Relaxed structures from a DFT study of TiF adsorbed on Si-terminated C54-TiSi2(111)

They can include metastable forms and reference structures, such as a clean host or a free molecule. Learned potentials proposed many of the starting structures, and made any amorphous part.

A slab (FSi48Ti25), relaxed in rev-vdW-DF2 with the first 30 atoms held:
74
Lattice="11.8869 0 0 -3.2621 11.4608 0 0 0 22.5" pbc="T T F"
Si 0.07 2.651 6
Si 6.014 2.651 6
Si 2.945 6.471 6
Si 8.889 6.471 6
Si -0.123 10.292 6
Si 5.82 10.292 6
Si 3.042 1.896 6.934
Si 8.986 1.896 6.934
Si -0.026 5.716 6.934
Si 5.917 5.716 6.934
Si 2.849 9.536 6.934
Si 8.792 9.536 6.934
Ti 5.072 0.384 7.256
Ti 11.016 0.384 7.256
Ti 2.004 4.204 7.256
Ti 7.947 4.204 7.256
Ti -1.065 8.024 7.256
Ti 4.879 8.024 7.256
Ti -0.968 3.448 8.19
Ti 4.975 3.448 8.19
Ti 1.907 7.269 8.19
Ti 7.85 7.269 8.19
Ti -1.162 11.089 8.19
Ti 4.782 11.089 8.19
Si 1.062 1.936 8.512
Si 7.005 1.936 8.512
Si 3.937 5.757 8.512
Si 9.88 5.757 8.512
Si 0.868 9.577 8.512
Si 6.812 9.577 8.512
Si 3.837 8.85 9.439
Si 4.004 1.217 9.461
Si 9.932 1.208 9.46
Si 0.916 5.013 9.456
Si 6.872 5.029 9.463
Si -2.142 8.848 9.462
Si 2.923 3.455 9.736
Si 8.866 3.454 9.74
Si -0.168 7.252 9.732
Si 5.811 7.269 9.743
Si 2.72 11.083 9.742
Si 8.666 11.093 9.725
Si -0.06 2.696 10.549
Si 5.898 2.705 10.541
Si 2.827 6.488 10.54
Si 8.769 6.515 10.541
Si -0.251 10.344 10.549
Si 5.689 10.318 10.519
Ti 1.786 8.791 10.929
Ti 7.738 8.822 11.133
Ti 2 1.189 11.16
Ti 7.924 1.16 11.152
Ti -1.059 5.021 11.15
Ti 4.87 5.015 11.159
Ti 4.929 0.436 11.914
Ti 10.867 0.452 11.884
Ti 1.858 4.264 11.903
Ti 7.802 4.28 11.903
Ti -1.169 8.109 11.918
Ti 4.721 8.104 11.886
Si 3.813 2.749 12.265
Si 9.746 2.756 12.262
Si 6.672 6.578 12.288
Si -2.341 10.382 12.26
Si 0.778 6.61 12.36
Si 3.532 10.346 12.42
Si 0.189 2.632 12.915
Si 6.141 2.611 12.903
Si 3.107 6.427 12.936
Si 9.017 6.462 12.899
Si 5.925 10.275 12.863
Si -0.036 10.287 12.954
Ti 1.902 8.738 13.674
F 1.993 8.729 15.458

A slab (FSi48Ti25), relaxed in rev-vdW-DF2 with the first 30 atoms held:
74
Lattice="11.8869 0 0 -3.2621 11.4608 0 0 0 22.5" pbc="T T F"
Si 0.07 2.651 6
Si 6.014 2.651 6
Si 2.945 6.471 6
Si 8.889 6.471 6
Si -0.123 10.292 6
Si 5.82 10.292 6
Si 3.042 1.896 6.934
Si 8.986 1.896 6.934
Si -0.026 5.716 6.934
Si 5.917 5.716 6.934
Si 2.849 9.536 6.934
Si 8.792 9.536 6.934
Ti 5.072 0.384 7.256
Ti 11.016 0.384 7.256
Ti 2.004 4.204 7.256
Ti 7.947 4.204 7.256
Ti -1.065 8.024 7.256
Ti 4.879 8.024 7.256
Ti -0.968 3.448 8.19
Ti 4.975 3.448 8.19
Ti 1.907 7.269 8.19
Ti 7.85 7.269 8.19
Ti -1.162 11.089 8.19
Ti 4.782 11.089 8.19
Si 1.062 1.936 8.512
Si 7.005 1.936 8.512
Si 3.937 5.757 8.512
Si 9.88 5.757 8.512
Si 0.868 9.577 8.512
Si 6.812 9.577 8.512
Si 4.031 1.21 9.44
Si 9.938 1.208 9.461
Si 0.935 5.038 9.461
Si 6.863 5.028 9.46
Si -2.152 8.834 9.456
Si 3.804 8.849 9.463
Si 2.913 3.443 9.742
Si 8.86 3.453 9.724
Si -0.146 7.276 9.736
Si 5.797 7.274 9.74
Si 2.742 11.089 9.743
Si 8.651 11.072 9.732
Si 5.883 2.679 10.519
Si 2.829 6.526 10.541
Si 8.759 6.517 10.549
Si -0.243 10.309 10.54
Si 5.7 10.335 10.541
Si -0.057 2.705 10.552
Ti 1.978 1.15 10.928
Ti 7.931 1.181 11.133
Ti 7.76 8.841 11.149
Ti -1.069 5.011 11.159
Ti 4.855 4.98 11.152
Ti 1.8 8.836 11.158
Ti 4.914 0.464 11.887
Ti 10.911 0.467 11.917
Ti 1.861 4.257 11.914
Ti 7.801 4.273 11.884
Ti -1.21 8.084 11.904
Ti 4.734 8.1 11.903
Si 9.741 2.741 12.257
Si 0.746 6.57 12.263
Si 6.678 6.576 12.261
Si 3.603 10.398 12.29
Si 3.728 2.707 12.419
Si -2.291 10.43 12.359
Si 6.123 2.634 12.862
Si 3.074 6.431 12.904
Si 9.009 6.452 12.915
Si 0.041 10.246 12.934
Si 5.948 10.282 12.899
Si 0.16 2.644 12.957
Ti 2.101 1.097 13.673
F 2.203 1.082 15.455
